Relaxed structures: Pbcn W2C(101) on P-1 Fe3Al2Si3(001)

2 cells of W2C(101) on 3 of Fe3Al2Si3(001), with [10-1] along [110]; the film is strained by +1.4% and −2.4% in the plane and +0.7% along its normal. The learned potential PET-MAD placed the film on the substrate, for up to three pairs of terminations. DFT then relaxed up to 6 Å on each side of the interface, with the rest of the substrate held and the rest of the film rigid, and the same atoms of each slab alone.

The interface (48 Al, 28 C, 72 Fe, 72 Si and 56 W atoms), relaxed in r2SCAN+rVV10:
276
Lattice="3.4 6.1499 0 -10.2671 6.1499 0 0 0 53.76" pbc="T T F"
Al -3.953 2.809 7.115
Al 0.603 2.809 7.115
Al -5.109 8.959 7.115
Fe -1.68 2.778 7.602
Fe -7.392 8.928 7.602
Fe -2.836 8.928 7.602
Si -5.205 4.795 7.934
Si -0.65 4.795 7.934
Si -6.361 10.945 7.934
Fe -7.4 4.819 8.675
Fe -2.844 4.819 8.675
Fe 1.711 4.819 8.675
Al -0.765 1.001 8.805
Al -6.476 7.151 8.805
Al -1.92 7.151 8.805
Si -2.93 2.632 9.471
Si -8.642 8.781 9.471
Si -4.086 8.781 9.471
Fe -5.227 3.541 9.955
Fe -0.671 3.541 9.955
Fe -6.382 9.691 9.955
Si -8.634 5.757 10.212
Si -4.078 5.757 10.212
Si 0.477 5.757 10.212
Si -6.356 5.315 10.713
Si -1.801 5.315 10.713
Si 2.755 5.315 10.713
Fe 0.541 1.337 11.072
Fe -5.171 7.487 11.072
Fe -0.615 7.487 11.072
Si -1.701 2.232 11.553
Si -7.412 8.382 11.553
Si -2.857 8.382 11.553
Al -4.053 3.814 12.024
Al 0.503 3.814 12.024
Al -5.209 9.964 12.024
Fe -7.559 6.224 12.301
Fe -3.003 6.224 12.301
Fe 1.553 6.224 12.301
Si -9.773 6.428 13.113
Si -5.217 6.428 13.113
Si -0.662 6.428 13.113
Fe -2.853 2.206 13.494
Al -6.538 4.413 13.545
Al -1.982 4.413 13.545
Fe -8.565 8.356 13.494
Fe -4.009 8.356 13.494
Al -7.694 10.563 13.545
Al -0.571 2.453 14.217
Al -6.283 8.603 14.217
Al -1.727 8.603 14.217
Fe -4.256 4.66 14.268
Fe 0.299 4.66 14.268
Fe -5.412 10.81 14.268
Si -7.603 6.588 14.649
Si -3.048 6.588 14.649
Si 1.508 6.588 14.649
Fe -9.823 6.785 15.461
Fe -5.267 6.785 15.461
Fe -0.712 6.785 15.461
Al -3.044 3.068 15.731
Al 1.511 3.068 15.731
Al -4.2 9.218 15.731
Si -5.385 4.636 16.245
Si -0.83 4.636 16.245
Si -6.541 10.786 16.245
Fe -7.649 5.513 16.696
Fe -3.093 5.513 16.696
Fe 1.463 5.513 16.696
Si -0.777 1.515 17.06
Si -6.488 7.665 17.06
Si -1.932 7.665 17.06
Si -8.763 7.282 17.499
Si -4.207 7.282 17.499
Si 0.348 7.282 17.499
Fe -1.891 3.284 17.863
Fe -7.602 9.433 17.863
Fe -3.047 9.433 17.863
Si -4.154 4.161 18.314
Si 0.401 4.161 18.314
Si -5.31 10.311 18.314
Al -6.495 5.729 18.828
Al -1.939 5.729 18.828
Al 2.616 5.729 18.828
Fe 0.283 2.012 19.098
Fe -5.428 8.162 19.098
Fe -0.872 8.162 19.098
Si -1.936 2.209 19.91
Si -7.647 8.359 19.91
Si -3.092 8.359 19.91
Fe -5.283 4.137 20.291
Fe -0.728 4.137 20.291
Al -8.968 6.343 20.342
Al -4.412 6.343 20.342
Al 0.143 6.343 20.342
Fe -6.439 10.287 20.291
Al -3.001 4.384 21.014
Al 1.554 4.384 21.014
Al -4.157 10.534 21.014
Fe -6.686 6.59 21.065
Fe -2.131 6.59 21.065
Fe 2.425 6.59 21.065
Si 0.234 2.368 21.446
Si -5.478 8.518 21.446
Si -0.922 8.518 21.446
Fe -1.986 2.566 22.258
Fe -7.697 8.716 22.258
Fe -3.142 8.716 22.258
Al -5.474 4.999 22.529
Al -0.919 4.999 22.529
Al -6.63 11.149 22.529
Si -7.815 6.566 23.042
Si -3.26 6.566 23.042
Si 1.296 6.566 23.042
Fe 0.188 1.294 23.493
Fe -5.523 7.444 23.493
Fe -0.967 7.444 23.493
Si -3.207 3.446 23.858
Si 1.349 3.446 23.858
Si -4.362 9.596 23.858
Si -0.926 3.062 24.296
Si -6.637 9.212 24.296
Si -2.082 9.212 24.296
Fe -4.321 5.214 24.66
Fe 0.235 5.214 24.66
Fe -5.477 11.364 24.66
Si -6.584 6.092 25.111
Si -2.029 6.092 25.111
Si 2.527 6.092 25.111
Al -8.925 7.659 25.625
Al -4.37 7.659 25.625
Al 0.186 7.659 25.625
Fe -2.147 3.942 25.895
Fe -7.858 10.092 25.895
Fe -3.302 10.092 25.895
Si -4.366 4.14 26.707
Si 0.189 4.14 26.707
Si -5.522 10.29 26.707
Al -1.131 2.124 27.14
Fe -7.713 6.067 27.089
Fe -3.158 6.067 27.089
Fe 1.398 6.067 27.089
Al -6.843 8.274 27.14
Al -2.287 8.274 27.14
Al -9.987 6.314 27.811
Al -5.431 6.314 27.811
Al -0.876 6.314 27.811
Fe -3.405 2.371 27.862
Fe 1.151 2.371 27.862
Fe -4.561 8.521 27.862
Si -6.752 4.299 28.244
Si -2.196 4.299 28.244
Si 2.359 4.299 28.244
Fe -4.397 4.492 29.061
Fe 0.145 4.497 29.091
Fe -5.574 10.658 29.06
Al -7.901 6.892 29.325
Al 1.196 6.893 29.346
Al -3.33 6.973 29.33
Si 0.016 2.325 29.832
Si -5.701 8.483 29.768
Si -1.117 8.515 29.899
Fe -3.382 9.384 30.196
Fe -2.253 3.197 30.285
Fe -7.954 9.371 30.27
Si -5.634 5.275 30.706
Si -1.038 5.393 30.708
Si -6.769 11.553 30.663
Si -3.31 5.056 31.019
Si -7.884 4.949 31.137
Si 1.224 4.962 31.206
Fe -6.702 7.171 31.385
Fe -1.015 0.955 31.467
Fe -2.139 7.165 31.524
Si -4.392 8.202 31.806
Si -8.945 7.973 31.861
Si 0.125 7.883 31.971
Al -6.645 9.582 32.246
Al -1.143 3.337 32.346
Fe -4.486 6.101 32.555
Fe -9.061 5.787 32.831
Fe -0.165 5.669 32.868
Al -4.13 3.932 33.248
Si -6.691 6.015 33.326
Fe 0.095 1.815 33.709
Fe -5.679 8.086 33.728
Al 2.003 6.005 33.761
Si -2.185 6.194 33.825
Al -3.253 8.558 33.971
Fe -0.713 7.966 34.169
W 0.176 3.892 34.526
Si -6.083 10.425 34.501
Al -7.917 8.279 34.576
W -4.545 6.104 34.934
W -2.198 2.191 35.606
C -6.309 7.17 35.568
W -7.363 5.27 35.712
W -9.871 6.695 35.663
W -4.76 3.654 35.789
C -1.259 4.074 35.905
C 1.769 6.358 35.929
C -3.325 9.385 35.939
W -0.25 5.945 36.242
W 2.309 4.326 36.301
W -2.696 7.351 36.288
W -5.298 8.888 36.281
W -7.643 7.584 37.344
W 0.04 3.109 37.388
W -2.531 4.519 37.425
W -5.25 6.143 37.442
C 0.588 1.08 37.71
C -6.699 9.503 37.694
C -4.575 4.115 37.798
C -1.577 6.393 37.756
W 1.986 6.669 38.005
W -0.516 8.242 38.029
W -3.167 9.721 38.034
W -5.66 11.332 38.004
W 2.222 4.027 39.158
W -0.372 5.503 39.208
W -2.929 7.119 39.173
W -5.562 8.573 39.212
C 0.238 3.486 39.455
C -4.904 6.578 39.481
C 0.634 7.346 39.487
C -4.537 10.41 39.487
W -1.779 3.055 39.737
W 0.784 1.467 39.78
W -4.348 4.552 39.822
W -6.92 6.095 39.765
W 1.847 6.444 40.933
W -3.287 9.519 40.933
W -0.73 7.96 40.973
W -5.863 11.035 40.973
C -3.108 3.625 41.246
C -8.242 6.699 41.246
C 2.408 4.416 41.251
C -2.725 7.491 41.251
W 0.418 3.886 41.536
W -2.121 5.469 41.504
W -4.715 6.961 41.536
W -7.254 8.544 41.504
W 0.653 1.247 42.681
W -1.95 2.731 42.744
W -4.481 4.322 42.681
W -7.083 5.806 42.744
C -0.937 4.553 43.019
C 2.075 6.873 43.001
C -6.07 7.628 43.019
C -3.058 9.948 43.001
W 0.068 6.373 43.239
W -5.066 9.448 43.239
W 2.641 4.848 43.297
W -2.492 7.923 43.297
W 0.278 3.596 44.53
W -2.298 5.14 44.547
W -4.855 6.671 44.53
W -7.432 8.215 44.547
C -1.284 7.008 44.728
C -6.418 10.082 44.728
C 0.858 1.616 44.879
W -3.667 2.709 44.923
C -4.275 4.691 44.879
W -8.8 5.784 44.923
W -1.114 1.068 45.057
W -6.247 4.143 45.057
W 2.286 4.621 45.972
W -2.847 7.696 45.972
W -0.021 6.258 46.146
W -5.154 9.333 46.146
C -2.521 1.886 46.542
W -1.443 3.621 46.483
C -7.655 4.961 46.542
W -6.576 6.696 46.483
C 0.445 4.268 46.693
C -4.689 7.343 46.693

The strained slab of Pbcn W2C(101) alone (28 C and 56 W atoms), relaxed in r2SCAN+rVV10:
84
Lattice="3.4 6.1499 0 -10.2671 6.1499 0 0 0 25.6" pbc="T T F"
W 0.461 3.182 6.889
W -4.673 6.257 6.889
C 1.777 6.364 7.594
C -3.357 9.439 7.594
W 0.337 0.753 7.73
W -4.797 3.828 7.73
C -1.159 4.062 7.712
C -6.292 7.137 7.712
W -2.239 2.22 7.867
W -7.373 5.295 7.867
W -0.096 5.797 8.338
W -5.23 8.872 8.338
W 2.27 4.429 8.351
W -2.863 7.504 8.351
W -2.466 4.579 9.336
W -7.6 7.654 9.337
W 0.074 3.114 9.391
W -5.06 6.189 9.391
C -4.512 4.151 9.72
C -1.556 6.473 9.667
C -9.646 7.226 9.72
C -6.689 9.548 9.667
W -0.463 8.292 9.931
W -5.597 11.367 9.931
W 2.02 6.669 9.995
W -3.114 9.744 9.995
W -2.88 7.133 11.134
W -8.013 10.208 11.134
W -0.353 5.568 11.175
W -5.487 8.643 11.176
C 0.667 7.399 11.444
C -4.467 10.474 11.444
C 0.268 3.546 11.471
C -4.865 6.621 11.471
W -1.766 3.113 11.724
W -6.899 6.188 11.724
W 0.82 1.517 11.77
W -4.313 4.592 11.77
W 1.879 6.491 12.906
W -0.698 8.007 12.946
W -3.255 9.566 12.906
W -5.831 11.082 12.946
C -3.076 3.672 13.219
C 2.44 4.463 13.224
C -8.21 6.747 13.219
C -2.693 7.538 13.224
W 0.45 3.934 13.509
W -2.089 5.517 13.476
W -4.683 7.009 13.509
W -7.222 8.592 13.476
W 0.685 1.295 14.654
W -1.918 2.779 14.716
W -4.449 4.37 14.654
W -7.051 5.854 14.716
C -0.905 4.6 14.992
C 2.107 6.92 14.974
C -6.038 7.675 14.992
C -3.026 9.995 14.974
W 0.1 6.42 15.212
W -5.034 9.495 15.212
W 2.673 4.895 15.27
W -2.46 7.97 15.27
W 0.31 3.643 16.503
W -2.266 5.188 16.52
W -4.823 6.718 16.503
W -7.4 8.263 16.52
C -1.252 7.055 16.701
C -6.386 10.13 16.701
C 0.89 1.664 16.852
W -3.635 2.757 16.896
C -4.243 4.739 16.852
W -8.769 5.832 16.896
W -1.082 1.115 17.03
W -6.215 4.19 17.03
W 2.318 4.669 17.945
W -2.815 7.744 17.945
W 0.011 6.306 18.119
W -5.122 9.381 18.119
C -2.489 1.933 18.515
W -1.411 3.668 18.456
C -7.623 5.008 18.515
W -6.544 6.743 18.456
C 0.477 4.315 18.666
C -4.657 7.39 18.666

The interface (48 Al, 28 C, 72 Fe, 72 Si and 56 W atoms), relaxed in r2SCAN+rVV10:
276
Lattice="3.4 6.1499 0 -10.2671 6.1499 0 0 0 53.76" pbc="T T F"
Al -3.953 2.809 7.278
Al 0.603 2.809 7.278
Al -5.109 8.959 7.278
Fe -1.68 2.778 7.765
Fe -7.392 8.928 7.765
Fe -2.836 8.928 7.765
Si -5.205 4.795 8.097
Si -0.65 4.795 8.097
Si -6.361 10.945 8.097
Fe -7.4 4.819 8.838
Fe -2.844 4.819 8.838
Fe 1.711 4.819 8.838
Al -0.765 1.001 8.968
Al -6.476 7.151 8.968
Al -1.92 7.151 8.968
Si -2.93 2.632 9.634
Si -8.642 8.781 9.634
Si -4.086 8.781 9.634
Fe -5.227 3.541 10.118
Fe -0.671 3.541 10.118
Fe -6.382 9.691 10.118
Si -8.634 5.757 10.374
Si -4.078 5.757 10.374
Si 0.477 5.757 10.374
Si -6.356 5.315 10.876
Si -1.801 5.315 10.876
Si 2.755 5.315 10.876
Fe 0.541 1.337 11.235
Fe -5.171 7.487 11.235
Fe -0.615 7.487 11.235
Si -1.701 2.232 11.716
Si -7.412 8.382 11.716
Si -2.857 8.382 11.716
Al -4.053 3.814 12.187
Al 0.503 3.814 12.187
Al -5.209 9.964 12.187
Fe -7.559 6.224 12.463
Fe -3.003 6.224 12.463
Fe 1.553 6.224 12.463
Si -9.773 6.428 13.275
Si -5.217 6.428 13.275
Si -0.662 6.428 13.275
Fe -2.853 2.206 13.657
Al -6.538 4.413 13.708
Al -1.982 4.413 13.708
Fe -8.565 8.356 13.657
Fe -4.009 8.356 13.657
Al -7.694 10.563 13.708
Al -0.571 2.453 14.38
Fe -4.256 4.66 14.431
Fe 0.299 4.66 14.431
Al -6.283 8.603 14.38
Al -1.727 8.603 14.38
Fe -5.412 10.81 14.431
Si -7.603 6.588 14.812
Si -3.048 6.588 14.812
Si 1.508 6.588 14.812
Fe -9.823 6.785 15.624
Fe -5.267 6.785 15.624
Fe -0.712 6.785 15.624
Al -3.044 3.068 15.894
Al 1.511 3.068 15.894
Al -4.2 9.218 15.894
Si -5.385 4.636 16.408
Si -0.83 4.636 16.408
Si -6.541 10.786 16.408
Fe -7.649 5.513 16.859
Fe -3.093 5.513 16.859
Fe 1.463 5.513 16.859
Si -0.777 1.515 17.223
Si -6.488 7.665 17.223
Si -1.932 7.665 17.223
Si -8.763 7.282 17.662
Si -4.207 7.282 17.662
Si 0.348 7.282 17.662
Fe -1.891 3.284 18.026
Fe -7.602 9.433 18.026
Fe -3.047 9.433 18.026
Si -4.154 4.161 18.477
Si 0.401 4.161 18.477
Si -5.31 10.311 18.477
Al -6.495 5.729 18.991
Al -1.939 5.729 18.991
Al 2.616 5.729 18.991
Fe 0.283 2.012 19.261
Fe -5.428 8.162 19.261
Fe -0.872 8.162 19.261
Si -1.936 2.209 20.073
Si -7.647 8.359 20.073
Si -3.092 8.359 20.073
Fe -5.283 4.137 20.454
Fe -0.728 4.137 20.454
Al -8.968 6.343 20.505
Al -4.412 6.343 20.505
Al 0.143 6.343 20.505
Fe -6.439 10.287 20.454
Al -3.001 4.384 21.177
Al 1.554 4.384 21.177
Fe -6.686 6.59 21.228
Fe -2.131 6.59 21.228
Fe 2.425 6.59 21.228
Al -4.157 10.534 21.177
Si 0.234 2.368 21.609
Si -5.478 8.518 21.609
Si -0.922 8.518 21.609
Fe -1.986 2.566 22.421
Fe -7.697 8.716 22.421
Fe -3.142 8.716 22.421
Al -5.474 4.999 22.691
Al -0.919 4.999 22.691
Al -6.63 11.149 22.691
Si -7.815 6.566 23.205
Si -3.26 6.566 23.205
Si 1.296 6.566 23.205
Fe 0.188 1.294 23.656
Fe -5.523 7.444 23.656
Fe -0.967 7.444 23.656
Si -3.207 3.446 24.021
Si 1.349 3.446 24.021
Si -4.362 9.596 24.021
Si -0.926 3.062 24.459
Si -6.637 9.212 24.459
Si -2.082 9.212 24.459
Fe -4.321 5.214 24.823
Fe 0.235 5.214 24.823
Fe -5.477 11.364 24.823
Si -6.584 6.092 25.274
Si -2.029 6.092 25.274
Si 2.527 6.092 25.274
Al -8.925 7.659 25.788
Al -4.37 7.659 25.788
Al 0.186 7.659 25.788
Fe -2.147 3.942 26.058
Fe -7.858 10.092 26.058
Fe -3.302 10.092 26.058
Si -4.366 4.14 26.87
Si 0.189 4.14 26.87
Si -5.522 10.29 26.87
Al -1.131 2.124 27.303
Fe -7.713 6.067 27.252
Fe -3.158 6.067 27.252
Fe 1.398 6.067 27.252
Al -6.843 8.274 27.303
Al -2.287 8.274 27.303
Fe -3.405 2.371 28.025
Fe 1.151 2.371 28.025
Al -9.987 6.314 27.974
Al -5.431 6.314 27.974
Al -0.876 6.314 27.974
Fe -4.561 8.521 28.025
Si -6.752 4.299 28.407
Si -2.196 4.299 28.407
Si 2.359 4.299 28.407
Fe -4.413 4.493 29.18
Fe 0.166 4.487 29.208
Fe -5.597 10.661 29.283
Al -3.352 6.949 29.441
Al -7.929 6.905 29.523
Al 1.232 6.918 29.51
Si 0.021 2.334 30.023
Si -5.719 8.511 30.015
Si -1.088 8.497 29.958
Fe -2.201 3.221 30.441
Fe -3.395 9.397 30.409
Fe -7.985 9.339 30.536
Si -5.649 5.415 30.731
Si -1.076 5.411 30.721
Si -6.784 11.439 31.045
Si -3.337 4.983 31.152
Si -7.897 4.989 31.342
Si 1.185 4.995 31.297
Fe -2.155 7.202 31.464
Fe -1.066 1.002 31.732
Fe -6.72 7.116 31.663
Si -4.375 7.987 31.974
Si -9.126 7.974 32.144
Si 0.16 8.081 32.108
Al -5.378 3.502 32.363
Al -0.901 3.588 32.594
Fe -4.528 5.749 32.78
Fe -0.148 5.931 32.772
Al -6.815 9.53 32.941
Fe -9.072 5.869 33.054
Si -2.329 6.046 33.328
Si -6.717 5.634 33.653
Fe -5.503 7.63 33.868
Fe -1.291 8.048 33.915
Si 1.771 6.265 33.971
Fe -0.291 2.101 34.331
Al -3.543 4.049 34.346
Al -3.688 9.147 34.278
Al -8.164 7.663 34.468
W -0.653 5.319 35.248
C -1.573 3.415 35.275
W 1.937 4.009 35.43
C -6.536 6.597 35.52
W -3.3 6.788 35.474
C -1.304 7.341 35.697
C -6.354 10.602 35.695
W -5.852 8.607 35.809
W -2.69 1.788 35.916
W -0.053 0.258 36.014
W -7.777 4.95 35.984
W -5.211 3.192 36.199
W -0.359 3.05 37.027
W -2.921 4.413 37.083
W -8.017 7.587 37.135
W -5.507 6.136 37.292
C -1.311 1.193 37.406
C 1.661 3.478 37.42
C -6.461 4.263 37.461
C -3.449 6.486 37.495
W 1.044 5.509 37.709
W -1.471 7.062 37.781
W -4.034 8.56 37.793
W -6.647 10.267 37.835
W 0.024 0.509 38.901
W -2.478 2.095 38.886
W -5.088 3.611 38.943
W -7.633 5.193 38.949
C -3.092 4.107 39.164
C -0.083 6.415 39.224
C -8.258 7.215 39.197
C -5.232 9.501 39.224
W 1.463 3.09 39.499
W -1.094 4.572 39.485
W -3.648 6.125 39.543
W -6.244 7.663 39.5
W 1.245 5.798 40.704
W -1.331 7.314 40.664
W -3.889 8.873 40.704
W -6.465 10.389 40.664
C -0.159 0.117 40.982
C -5.293 3.192 40.982
C 0.224 3.984 40.977
C -4.91 7.059 40.977
W -0.764 2.139 41.235
W -5.897 5.214 41.235
W -3.303 3.722 41.267
W -8.436 6.797 41.267
W 1.589 3.293 42.432
W -3.545 6.367 42.432
W -0.936 4.896 42.48
W -6.07 7.971 42.48
C -1.943 3.048 42.699
C -7.077 6.123 42.699
C -1.568 6.889 42.761
C -6.702 9.964 42.761
W 3.026 5.84 43.034
W 0.44 7.37 42.99
W -2.108 8.915 43.034
W -4.693 10.445 42.99
W -0.629 2.437 44.229
W -3.147 3.918 44.195
W -5.762 5.512 44.229
W -8.281 6.993 44.195
C 1.402 2.891 44.483
C -3.732 5.966 44.483
C 1.781 6.753 44.487
C -3.353 9.828 44.487
W 0.791 4.934 44.725
W -4.342 8.009 44.725
W -1.761 6.545 44.867
W -6.894 9.62 44.867
W 3.339 6.104 45.745
W -1.795 9.179 45.745
W 0.499 7.631 45.886
W -4.635 10.706 45.886
W -1.283 4.026 46.313
C -0.363 5.82 46.325
W -6.416 7.101 46.313
C -5.496 8.895 46.325
W 1.035 2.317 46.371
W -4.099 5.392 46.371
C -3.286 3.458 46.531
C -8.419 6.533 46.531

The strained slab of Pbcn W2C(101) alone (28 C and 56 W atoms), relaxed in r2SCAN+rVV10:
84
Lattice="3.4 6.1499 0 -10.2671 6.1499 0 0 0 25.6" pbc="T T F"
C -1.124 7.403 7.158
C -6.257 10.478 7.158
C -1.6 3.573 7.431
W 1.987 4.063 7.419
C -6.733 6.648 7.431
W -3.147 7.138 7.419
W -0.636 5.355 7.531
W -5.769 8.43 7.531
W -2.674 1.921 7.883
W -7.808 4.996 7.883
W 0.022 0.078 8.042
W -5.111 3.153 8.042
W -2.938 4.527 8.902
W -8.071 7.602 8.902
W -0.318 2.982 9.029
W -5.451 6.057 9.029
C -1.314 1.162 9.259
C 1.705 3.484 9.318
C -6.447 4.237 9.259
C -3.429 6.559 9.318
W 1.057 5.504 9.563
W -1.421 7.103 9.554
W -4.076 8.579 9.563
W -6.555 10.178 9.554
W 0.06 0.532 10.742
W -5.073 3.607 10.742
W -2.477 2.09 10.767
W -7.611 5.164 10.767
C -3.084 4.122 10.98
C -8.218 7.197 10.98
C -0.093 6.402 11.054
C -5.227 9.477 11.054
W -1.081 4.546 11.331
W -6.215 7.621 11.331
W 1.514 3.067 11.357
W -3.62 6.142 11.357
W 1.272 5.8 12.53
W -1.304 7.316 12.49
W -3.861 8.875 12.53
W -6.438 10.391 12.49
C -0.132 0.119 12.808
C -5.266 3.194 12.808
C 0.251 3.985 12.803
C -4.883 7.06 12.803
W -0.737 2.14 13.061
W -3.275 3.723 13.093
W -5.87 5.215 13.061
W -8.409 6.798 13.093
W 1.616 3.294 14.258
W -0.909 4.897 14.306
W -3.518 6.369 14.258
W -6.043 7.973 14.306
C -1.916 3.05 14.525
C -7.05 6.124 14.525
C -1.541 6.89 14.587
C -6.675 9.965 14.587
W 0.468 7.372 14.816
W -4.666 10.447 14.816
W 3.053 5.842 14.86
W -2.081 8.916 14.86
W -3.12 3.919 16.021
W -8.254 6.994 16.021
W -0.601 2.438 16.055
W -5.735 5.513 16.055
C 1.429 2.893 16.309
C -3.705 5.967 16.309
C 1.808 6.755 16.313
C -3.326 9.83 16.313
W 0.819 4.935 16.551
W -4.315 8.01 16.551
W -1.734 6.546 16.692
W -6.867 9.621 16.692
W 3.366 6.106 17.571
W -1.767 9.181 17.571
W 0.526 7.632 17.712
W -4.608 10.707 17.712
W -1.255 4.027 18.139
W -6.389 7.102 18.139
W 1.062 2.318 18.197
W -4.072 5.393 18.197
C -0.336 5.821 18.151
C -5.469 8.896 18.151
C -3.259 3.459 18.357
C -8.392 6.534 18.357
